Relaxed surfaces of CdZnGeSe4 (I-4)

Miller indices refer to the conventional cell with roughly a = 6.0 Å, c = 10.5 Å. A slab's termination, or an adsorbate's site, needn't be the most stable one. Unless it was free, the lattice is the bulk crystal's, which may come from another functional.

A (101) slab (3 Cd, 3 Ge, 12 Se and 3 Zn atoms), relaxed in r2SCAN with the first 7 atoms held:
21
Lattice="5.9542 0 0 -2.9771 6.0312 0 0 0 28.423" pbc="T T F"
Se -1.37 5.114 12.368
Cd 2.977 3.092 12.99
Se 4.516 1.037 13.671
Ge 0 5.373 14.285
Se 1.37 3.595 15.045
Zn 0 1.623 15.579
Se -1.539 5.715 16.055
Se 1.79 1.946 7.067
Cd 0.299 0.305 8.35
Se -1.407 4.03 8.435
Ge 2.957 2.36 9.013
Se 4.268 0.58 9.948
Zn -0.009 4.554 10.382
Se 1.467 2.671 10.848
Se 4.609 2.145 17.575
Cd 2.96 0.19 18.195
Se 1.479 4.073 18.71
Ge -0.017 2.393 19.536
Zn 3.287 4.49 20.176
Se 1.383 0.619 20.293
Se -1.36 2.909 21.347

A (100) slab (4 Cd, 4 Ge, 16 Se and 4 Zn atoms), relaxed in r2SCAN:
28
Lattice="5.9542 0 0 0 10.4905 0 0 0 26.3893" pbc="T T F"
Se 4.758 6.5 7.106
Se 1.36 9.271 7.304
Ge 5.942 7.871 8.53
Cd 3.273 5.772 9.037
Zn 2.655 10.01 9.117
Se 1.62 1.467 10.129
Se 4.474 8.923 10.154
Se 4.5 3.78 10.31
Se 1.271 6.769 10.274
Cd 5.942 0.029 11.675
Ge 2.975 2.623 11.714
Zn 0.011 5.205 11.685
Se 1.451 3.809 13.084
Se 4.333 1.422 13.235
Se 4.599 6.667 13.154
Se 1.526 9.054 13.305
Cd 2.989 5.274 14.714
Ge 0.002 7.868 14.675
Zn 2.966 10.451 14.704
Se 1.706 1.523 16.116
Se 4.431 9.025 16.079
Se 4.457 3.678 16.235
Se 1.357 6.712 16.261
Zn 0.322 4.764 17.272
Cd 5.659 0.527 17.352
Ge 2.989 2.626 17.859
Se 1.618 4.026 19.085
Se 4.173 1.254 19.284

A (121) slab (4 Cd, 4 Ge, 16 Se and 4 Zn atoms), relaxed in r2SCAN with the first 10 atoms held:
28
Lattice="6.726 0 0 1.1805 10.7121 0 0 0 24.5106" pbc="T T F"
Se 6.373 7.604 10.678
Zn 6.726 1.655 11.061
Se 4.351 1.047 11.269
Ge 5.998 5.501 11.707
Se 3.797 4.747 12.159
Cd 5.271 9.348 12.352
Se 2.747 8.607 12.721
Se 1.102 1.566 13.259
Zn 2.635 6.329 13.642
Se 6.986 5.721 13.85
Se 5.695 9.822 7.776
Se 3.874 2.923 7.953
Se 2.812 6.847 8.163
Cd 1.416 8.928 8.813
Zn 4.705 7.945 8.914
Ge 3.547 0.936 9.04
Se 1.152 0.613 9.125
Cd 2.745 4.595 9.646
Se 6.887 3.974 10.158
Ge 1.913 10.178 14.327
Se 6.42 9.402 14.765
Cd 6.859 3.336 14.972
Se 4.312 2.641 15.25
Zn 3.733 0.362 15.608
Se 3.497 6.376 15.974
Ge 2.984 4.221 16.337
Se 2.917 10.156 16.415
Se 1.179 3.433 17.408

A (211) slab (4 Cd, 4 Ge, 16 Se and 4 Zn atoms), relaxed in r2SCAN with the first 10 atoms held:
28
Lattice="6.726 0 0 -1.1805 10.7121 0 0 0 24.2914" pbc="T T F"
Se 3.979 5.26 10.368
Cd 1.455 6.038 10.649
Se 2.989 1.369 10.813
Se 1.195 8.488 11.644
Zn 5.546 9.057 11.939
Se 0.293 4.363 12.352
Ge 4.818 5.211 12.585
Se 6.615 0.586 12.949
Cd 4.091 1.364 13.23
Se 4.444 7.407 13.394
Se 2.912 3.093 7.106
Se 1.387 9.706 7.806
Ge 1.021 4.001 7.932
Se 0.579 6.184 8.11
Cd 0.43 0.081 8.63
Se 6.289 2.477 8.902
Zn 3.924 3.057 9.327
Se 4.415 9.006 9.761
Ge 2.211 9.883 9.961
Se 3.84 3.825 14.225
Zn 1.435 4.324 14.599
Ge 0.6 0.558 15.202
Se 2.955 0.001 15.271
Zn 2.777 8.496 15.279
Cd -0.486 7.642 15.405
Se 1.648 6.465 15.972
Se 0.427 2.676 16.127
Se 4.909 9.595 16.471
